Relaxed structures from a DFT study of CH2CHCHC adsorbed on Si-terminated CoSi2(111)

They can include metastable forms and reference structures, such as a clean host or a free molecule. Learned potentials proposed many of the starting structures, and made any amorphous part.

A slab (C4Co36H4Si72), relaxed in rev-vdW-DF2 with the first 54 atoms held:
116
Lattice="11.3475 0 0 -5.6737 9.8272 0 0 0 30" pbc="T T F"
Si 0 2.184 6
Si 3.783 2.184 6
Si 7.565 2.184 6
Si -1.891 5.46 6
Si 1.891 5.46 6
Si 5.674 5.46 6
Si -3.782 8.735 6
Si 0 8.735 6
Si 3.783 8.735 6
Co 1.891 1.092 6.772
Co 5.674 1.092 6.772
Co 9.456 1.092 6.772
Co 0 4.368 6.772
Co 3.783 4.368 6.772
Co 7.565 4.368 6.772
Co -1.891 7.643 6.772
Co 1.891 7.643 6.772
Co 5.674 7.643 6.772
Si 0 0 7.544
Si 3.783 0 7.544
Si 7.565 0 7.544
Si -1.891 3.276 7.544
Si 1.891 3.276 7.544
Si 5.674 3.276 7.544
Si -3.783 6.552 7.544
Si 0 6.552 7.544
Si 3.783 6.552 7.544
Si 1.891 1.092 9.088
Si 5.674 1.092 9.088
Si 9.456 1.092 9.088
Si 0 4.368 9.088
Si 3.783 4.368 9.088
Si 7.565 4.368 9.088
Si -1.891 7.643 9.088
Si 1.891 7.643 9.088
Si 5.674 7.643 9.088
Co 0 0 9.861
Co 3.783 0 9.861
Co 7.565 0 9.861
Co -1.891 3.276 9.861
Co 1.891 3.276 9.861
Co 5.674 3.276 9.861
Co -3.783 6.552 9.861
Co 0 6.552 9.861
Co 3.783 6.552 9.861
Si 0 2.184 10.633
Si 3.783 2.184 10.633
Si 7.565 2.184 10.633
Si -1.891 5.46 10.633
Si 1.891 5.46 10.633
Si 5.674 5.46 10.633
Si -3.782 8.735 10.633
Si 0 8.735 10.633
Si 3.783 8.735 10.633
Si -1.857 3.25 12.192
Si 1.92 3.252 12.18
Si 5.689 3.255 12.195
Si 0.021 6.531 12.186
Si 3.809 6.537 12.187
Si -3.764 6.556 12.191
Si -5.642 9.815 12.193
Si -1.871 9.814 12.177
Si 1.917 9.812 12.188
Co 7.593 2.168 12.94
Co -1.882 5.443 12.919
Co 1.916 5.442 12.941
Co 5.695 5.452 12.932
Co 0.022 8.716 12.934
Co 3.805 8.723 12.94
Co 0.036 2.163 12.962
Co 3.797 2.159 12.965
Co -3.758 8.74 12.959
Si 5.694 1.073 13.691
Si 9.483 1.083 13.718
Si 0.015 4.359 13.666
Si 3.8 4.354 13.695
Si 7.574 4.356 13.702
Si -1.873 7.632 13.692
Si 1.916 7.627 13.698
Si 5.697 7.635 13.715
Si 1.911 1.086 13.778
Si -1.909 5.46 15.221
Si 5.678 5.459 15.247
Si 0.052 8.698 15.226
Si 3.8 8.725 15.248
Si 0.055 2.172 15.297
Si 3.795 2.154 15.274
Si 7.583 2.172 15.251
Si 1.901 5.444 15.262
Si -3.756 8.761 15.268
Co -0.026 4.372 15.93
Co 5.695 1.056 15.985
Co 9.483 1.093 16.025
Co 3.784 4.345 15.985
Co 7.559 4.36 16.011
Co -1.881 7.637 15.989
Co 1.921 7.629 16.01
Co 5.704 7.649 16.02
Co 1.908 1.115 16.232
Si -0.001 6.539 16.63
Si 5.671 3.264 16.656
Si 9.438 3.291 16.653
Si -3.773 6.539 16.675
Si 3.811 6.533 16.676
Si 1.917 9.82 16.673
Si 5.635 9.795 16.706
Si 1.862 3.366 16.803
Si -1.772 9.719 16.779
C 2.774 0.905 17.836
H 0.506 2.853 18.731
C 1.47 3.393 18.723
C 3.013 1.458 19.107
H 1.305 4.421 19.073
C 2.497 2.676 19.482
H 3.768 0.996 19.752
H 2.937 3.17 20.355

A slab (C4Co36H4Si72), relaxed in rev-vdW-DF2 with the first 54 atoms held:
116
Lattice="11.3475 0 0 -5.6737 9.8272 0 0 0 30" pbc="T T F"
Si 0 2.184 6
Si 3.783 2.184 6
Si 7.565 2.184 6
Si -1.891 5.46 6
Si 1.891 5.46 6
Si 5.674 5.46 6
Si -3.782 8.735 6
Si 0 8.735 6
Si 3.783 8.735 6
Co 1.891 1.092 6.772
Co 5.674 1.092 6.772
Co 9.456 1.092 6.772
Co 0 4.368 6.772
Co 3.783 4.368 6.772
Co 7.565 4.368 6.772
Co -1.891 7.643 6.772
Co 1.891 7.643 6.772
Co 5.674 7.643 6.772
Si 0 0 7.544
Si 3.783 0 7.544
Si 7.565 0 7.544
Si -1.891 3.276 7.544
Si 1.891 3.276 7.544
Si 5.674 3.276 7.544
Si -3.783 6.552 7.544
Si 0 6.552 7.544
Si 3.783 6.552 7.544
Si 1.891 1.092 9.088
Si 5.674 1.092 9.088
Si 9.456 1.092 9.088
Si 0 4.368 9.088
Si 3.783 4.368 9.088
Si 7.565 4.368 9.088
Si -1.891 7.643 9.088
Si 1.891 7.643 9.088
Si 5.674 7.643 9.088
Co 0 0 9.861
Co 3.783 0 9.861
Co 7.565 0 9.861
Co -1.891 3.276 9.861
Co 1.891 3.276 9.861
Co 5.674 3.276 9.861
Co -3.783 6.552 9.861
Co 0 6.552 9.861
Co 3.783 6.552 9.861
Si 0 2.184 10.633
Si 3.783 2.184 10.633
Si 7.565 2.184 10.633
Si -1.891 5.46 10.633
Si 1.891 5.46 10.633
Si 5.674 5.46 10.633
Si -3.782 8.735 10.633
Si 0 8.735 10.633
Si 3.783 8.735 10.633
Si 7.594 0 12.191
Si -1.865 3.25 12.195
Si 1.918 3.255 12.193
Si 5.704 3.26 12.206
Si -3.759 6.529 12.18
Si 0.025 6.533 12.186
Si 3.813 6.537 12.194
Si -5.647 9.81 12.175
Si -1.861 9.813 12.188
Co 0.027 2.16 12.944
Co -1.873 5.431 12.939
Co 1.915 5.443 12.935
Co -3.755 8.72 12.92
Co 0.037 8.729 12.927
Co 3.802 8.735 12.92
Co 3.799 2.167 12.952
Co 7.598 2.17 12.979
Co 5.699 5.449 12.963
Si 1.904 1.066 13.731
Si 5.691 1.087 13.724
Si 9.486 1.079 13.729
Si 0.022 4.346 13.706
Si 3.807 4.354 13.72
Si 7.58 4.363 13.74
Si -1.865 7.63 13.667
Si 1.919 7.637 13.703
Si 5.686 7.646 13.703
Si -1.848 5.433 15.247
Si 1.901 5.442 15.247
Si -3.746 8.671 15.188
Si 0.022 8.727 15.235
Si 3.774 8.736 15.221
Si 3.742 2.133 15.277
Si 0.016 2.189 15.253
Si 7.621 2.175 15.302
Si 5.703 5.516 15.293
Co 5.674 1.098 16.029
Co 9.527 1.051 16.038
Co 3.806 4.338 16.025
Co 0.033 4.357 16.015
Co -1.856 7.617 15.951
Co 1.902 7.64 16.009
Co 5.611 7.731 16.025
Co 1.807 0.991 16.076
Co 7.575 4.411 16.06
Si 3.746 6.511 16.633
Si 1.911 3.237 16.687
Si -1.888 3.296 16.694
Si 5.689 3.28 16.674
Si 0.016 6.552 16.691
Si -1.889 9.793 16.669
Si 1.868 9.826 16.68
Si -3.729 6.604 16.828
Si -4.949 9.548 17.573
C 6.532 7.698 17.88
H 9.97 0.419 18.823
C 5.753 7.407 19.081
C 5.275 9.812 19.103
H 5.686 6.385 19.471
C 5.131 8.444 19.701
H 0.058 0.712 19.799
H 4.521 8.296 20.596

A slab (C4Co36H4Si72), relaxed in rev-vdW-DF2 with the first 54 atoms held:
116
Lattice="11.3475 0 0 -5.6737 9.8272 0 0 0 30" pbc="T T F"
Si 0 2.184 6
Si 3.783 2.184 6
Si 7.565 2.184 6
Si -1.891 5.46 6
Si 1.891 5.46 6
Si 5.674 5.46 6
Si -3.782 8.735 6
Si 0 8.735 6
Si 3.783 8.735 6
Co 1.891 1.092 6.772
Co 5.674 1.092 6.772
Co 9.456 1.092 6.772
Co 0 4.368 6.772
Co 3.783 4.368 6.772
Co 7.565 4.368 6.772
Co -1.891 7.643 6.772
Co 1.891 7.643 6.772
Co 5.674 7.643 6.772
Si 0 0 7.544
Si 3.783 0 7.544
Si 7.565 0 7.544
Si -1.891 3.276 7.544
Si 1.891 3.276 7.544
Si 5.674 3.276 7.544
Si -3.783 6.552 7.544
Si 0 6.552 7.544
Si 3.783 6.552 7.544
Si 1.891 1.092 9.088
Si 5.674 1.092 9.088
Si 9.456 1.092 9.088
Si 0 4.368 9.088
Si 3.783 4.368 9.088
Si 7.565 4.368 9.088
Si -1.891 7.643 9.088
Si 1.891 7.643 9.088
Si 5.674 7.643 9.088
Co 0 0 9.861
Co 3.783 0 9.861
Co 7.565 0 9.861
Co -1.891 3.276 9.861
Co 1.891 3.276 9.861
Co 5.674 3.276 9.861
Co -3.783 6.552 9.861
Co 0 6.552 9.861
Co 3.783 6.552 9.861
Si 0 2.184 10.633
Si 3.783 2.184 10.633
Si 7.565 2.184 10.633
Si -1.891 5.46 10.633
Si 1.891 5.46 10.633
Si 5.674 5.46 10.633
Si -3.782 8.735 10.633
Si 0 8.735 10.633
Si 3.783 8.735 10.633
Si -1.859 3.259 12.187
Si 1.923 3.273 12.182
Si 5.694 3.262 12.192
Si -3.757 6.537 12.186
Si 0.04 6.541 12.194
Si 3.804 6.535 12.183
Si -5.647 9.801 12.194
Si -1.846 9.819 12.195
Si 1.925 9.805 12.192
Co 0.03 2.163 12.935
Co 7.591 2.169 12.927
Co -1.869 5.449 12.926
Co 5.696 5.448 12.931
Co -3.739 8.721 12.924
Co 3.804 2.176 12.95
Co 1.92 5.455 12.971
Co 0.041 8.725 12.952
Co 3.801 8.712 12.965
Si 1.915 1.08 13.702
Si 5.692 1.086 13.714
Si 9.473 1.076 13.7
Si 0.021 4.354 13.682
Si 3.805 4.364 13.732
Si 7.583 4.358 13.695
Si -1.859 7.631 13.704
Si 5.703 7.632 13.681
Si 1.914 7.628 13.774
Si -0.01 2.145 15.231
Si 7.586 2.192 15.223
Si -1.874 5.438 15.229
Si 5.7 5.442 15.243
Si -3.729 8.739 15.228
Si 3.786 2.208 15.271
Si 1.922 5.473 15.288
Si 0.042 8.721 15.268
Si 3.796 8.698 15.29
Co 1.915 1.092 16.01
Co 5.683 1.088 16.022
Co 9.457 1.07 16.01
Co 0.02 4.321 15.962
Co 7.587 4.368 16.004
Co -1.854 7.63 16.016
Co 5.74 7.648 15.962
Co 3.821 4.391 16.092
Co 1.899 7.652 16.18
Si -0.02 6.496 16.639
Si -5.648 9.819 16.643
Si 7.566 0.042 16.665
Si -1.883 3.268 16.668
Si 5.73 3.262 16.659
Si -3.75 6.551 16.673
Si 3.929 6.567 16.75
Si -1.881 9.816 16.67
Si 1.824 3.183 16.834
C 2.85 4.374 17.785
C 2.264 7.797 18.303
C 3.287 6.668 18.547
H 2.715 8.748 18.639
C 2.661 5.32 18.725
H 1.316 7.673 18.847
H 4.027 6.931 19.322
H 1.938 5.179 19.542

A slab (C4Co36H4Si72), relaxed in rev-vdW-DF2 with the first 54 atoms held:
116
Lattice="11.3475 0 0 -5.6737 9.8272 0 0 0 30" pbc="T T F"
Si 0 2.184 6
Si 3.783 2.184 6
Si 7.565 2.184 6
Si -1.891 5.46 6
Si 1.891 5.46 6
Si 5.674 5.46 6
Si -3.782 8.735 6
Si 0 8.735 6
Si 3.783 8.735 6
Co 1.891 1.092 6.772
Co 5.674 1.092 6.772
Co 9.456 1.092 6.772
Co 0 4.368 6.772
Co 3.783 4.368 6.772
Co 7.565 4.368 6.772
Co -1.891 7.643 6.772
Co 1.891 7.643 6.772
Co 5.674 7.643 6.772
Si 0 0 7.544
Si 3.783 0 7.544
Si 7.565 0 7.544
Si -1.891 3.276 7.544
Si 1.891 3.276 7.544
Si 5.674 3.276 7.544
Si -3.783 6.552 7.544
Si 0 6.552 7.544
Si 3.783 6.552 7.544
Si 1.891 1.092 9.088
Si 5.674 1.092 9.088
Si 9.456 1.092 9.088
Si 0 4.368 9.088
Si 3.783 4.368 9.088
Si 7.565 4.368 9.088
Si -1.891 7.643 9.088
Si 1.891 7.643 9.088
Si 5.674 7.643 9.088
Co 0 0 9.861
Co 3.783 0 9.861
Co 7.565 0 9.861
Co -1.891 3.276 9.861
Co 1.891 3.276 9.861
Co 5.674 3.276 9.861
Co -3.783 6.552 9.861
Co 0 6.552 9.861
Co 3.783 6.552 9.861
Si 0 2.184 10.633
Si 3.783 2.184 10.633
Si 7.565 2.184 10.633
Si -1.891 5.46 10.633
Si 1.891 5.46 10.633
Si 5.674 5.46 10.633
Si -3.782 8.735 10.633
Si 0 8.735 10.633
Si 3.783 8.735 10.633
Si -1.854 3.259 12.194
Si 1.918 3.26 12.177
Si 5.703 3.26 12.191
Si -3.748 6.531 12.192
Si 0.033 6.528 12.194
Si 3.808 6.53 12.196
Si -5.642 9.816 12.196
Si -1.864 9.809 12.191
Si 1.922 9.809 12.19
Co 3.807 2.169 12.938
Co 7.594 2.17 12.934
Co -1.862 5.443 12.937
Co 5.707 5.445 12.936
Co -3.754 8.714 12.936
Co 0.027 8.717 12.934
Co 3.808 8.721 12.937
Co 0.032 2.174 12.953
Co 1.916 5.437 12.953
Si 1.917 1.078 13.702
Si 5.701 1.076 13.7
Si 9.483 1.081 13.712
Si 0.019 4.356 13.745
Si 3.807 4.352 13.702
Si 7.591 4.354 13.717
Si -1.866 7.628 13.717
Si 1.914 7.625 13.712
Si 5.694 7.631 13.711
Si 3.836 2.153 15.239
Si 7.581 2.172 15.244
Si 5.691 5.443 15.25
Si -3.76 8.728 15.25
Si 0.018 8.727 15.244
Si 0.039 2.202 15.268
Si -1.872 5.448 15.251
Si 1.895 5.416 15.268
Si 3.8 8.725 15.256
Co 1.92 1.096 15.999
Co 5.706 1.073 16.007
Co 9.485 1.088 16.014
Co 3.793 4.341 15.999
Co 7.585 4.365 16.026
Co -1.879 7.627 16.027
Co 1.909 7.62 16.015
Co 5.695 7.631 16.015
Co -0.038 4.389 16.132
Si 9.421 3.241 16.694
Si 5.691 3.268 16.682
Si 3.802 6.541 16.669
Si -3.783 6.551 16.702
Si 0.012 6.599 16.694
Si -5.655 9.816 16.669
Si -1.876 9.816 16.682
Si 1.919 9.811 16.694
Si 1.975 3.227 16.815
C 0.68 3.974 17.888
H -1.472 5.214 18.992
C 0.4 4.133 19.2
C -0.768 4.805 19.727
H 1.1 3.728 19.943
C -1.027 4.951 21.04
H -1.922 5.466 21.388
H -0.349 4.558 21.8
